Relaxed point defects in BiSiAsO6 (P312)

Each is one defect in a periodic cell, named by the atoms that it adds and removes. Nearby atoms may have rearranged, and its site needn't be the most stable one. Unless it was free, the lattice is the bulk crystal's, which may come from another functional.

One O vacancy (As12Bi12O71Si12), relaxed in r2SCAN:
107
Lattice="9.6309 0 -5.0422 -4.8154 8.3406 -5.0422 4.8154 8.3406 5.0422" pbc="T T T"
O 6.236 10.957 -8.384
As 4.818 5.576 -7.569
Si 4.896 10.915 -7.228
O 8.08 5.745 -6.594
O 3.313 5.792 -6.558
O 0.948 6.797 -6.582
O 5.767 6.774 -6.58
O -1.834 8.315 -6.565
O 2.991 8.317 -6.609
O 7.87 8.269 -6.623
O 8.147 2.563 -6.512
O 5.45 4.145 -6.479
O 8.181 10.899 -6.543
O 5.77 9.725 -6.43
O 3.326 10.881 -6.45
O 5.333 12.282 -6.352
Bi 7.189 4.19 -5.123
Bi -0.002 8.339 -5.064
Bi 7.162 12.498 -5.101
Bi 4.752 8.226 -4.96
Bi 9.633 8.356 -5.036
O 6.257 5.807 -3.553
O -0.955 6.722 -3.571
O 8.572 6.887 -3.603
O -2.975 8.32 -3.561
O -0.905 9.98 -3.563
O 8.691 15.088 -3.558
O 8.773 1.762 -3.451
O 6.294 2.624 -3.537
O 4.227 4.123 -3.538
O 1.492 5.751 -3.516
O 3.811 6.707 -3.486
O 1.842 8.305 -3.546
O 6.556 8.369 -3.492
O 3.937 9.936 -3.514
O 8.719 9.955 -3.51
O 1.478 10.947 -3.549
O 11.102 10.935 -3.489
O 6.279 10.987 -3.509
O 4.217 12.497 -3.501
O 6.306 14.137 -3.55
O 9.092 12.477 -3.447
As 9.497 5.508 -2.74
Si 4.81 2.753 -2.566
Si -2.408 6.942 -2.566
Si 7.23 15.304 -2.56
As 7.218 1.402 -2.537
Si -0.001 2.769 -2.497
As -0.02 5.541 -2.533
As 4.785 5.528 -2.499
Si 2.365 6.937 -2.497
Si 7.16 6.991 -2.528
As -2.362 9.694 -2.521
As 2.405 9.732 -2.539
As 12.029 9.703 -2.508
As 7.205 9.775 -2.508
Si 0.014 11.134 -2.538
Si 4.807 11.143 -2.511
Si 9.636 11.109 -2.494
As 4.808 13.919 -2.516
Si 2.399 15.298 -2.497
O 10.518 6.639 -1.719
O 5.696 1.571 -1.565
O 3.37 2.559 -1.583
O 12.883 5.741 -1.606
O 0.908 1.603 -1.507
O 0.536 4.143 -1.485
O 5.38 4.12 -1.523
O 3.259 5.737 -1.476
O 8.041 5.835 -1.546
O 0.889 6.774 -1.539
O 5.693 6.771 -1.513
O 2.949 8.302 -1.514
O 7.746 8.347 -1.504
O 12.548 8.257 -1.523
O 10.506 9.916 -1.501
O 0.897 9.958 -1.545
O 5.714 10.008 -1.489
O 3.344 10.93 -1.511
O 8.178 10.954 -1.49
O 0.557 12.493 -1.509
O 5.371 12.517 -1.502
O 3.302 14.137 -1.487
O 0.919 15.123 -1.469
Bi 9.626 8.254 -0.061
Bi 2.433 4.182 0.028
Bi 7.255 4.242 -0.017
Bi 4.8 8.364 -0.003
Bi 2.402 12.505 -0.01
Bi 7.21 12.504 0.003
O 1.625 5.851 1.238
O 11.514 8.342 1.449
O 8.748 9.897 1.438
O 4.262 4.162 1.503
O 3.942 6.816 1.512
O 8.668 6.765 1.522
O 1.85 8.336 1.473
O 6.627 8.302 1.525
O 6.274 10.93 1.515
O 4.229 12.451 1.528
O 1.504 14.11 1.497
O 6.338 5.775 1.566
O 3.922 9.931 1.559
Si 2.38 6.905 2.399
As 4.81 5.575 2.526
As 7.237 9.722 2.489
Bi 4.777 8.363 4.999
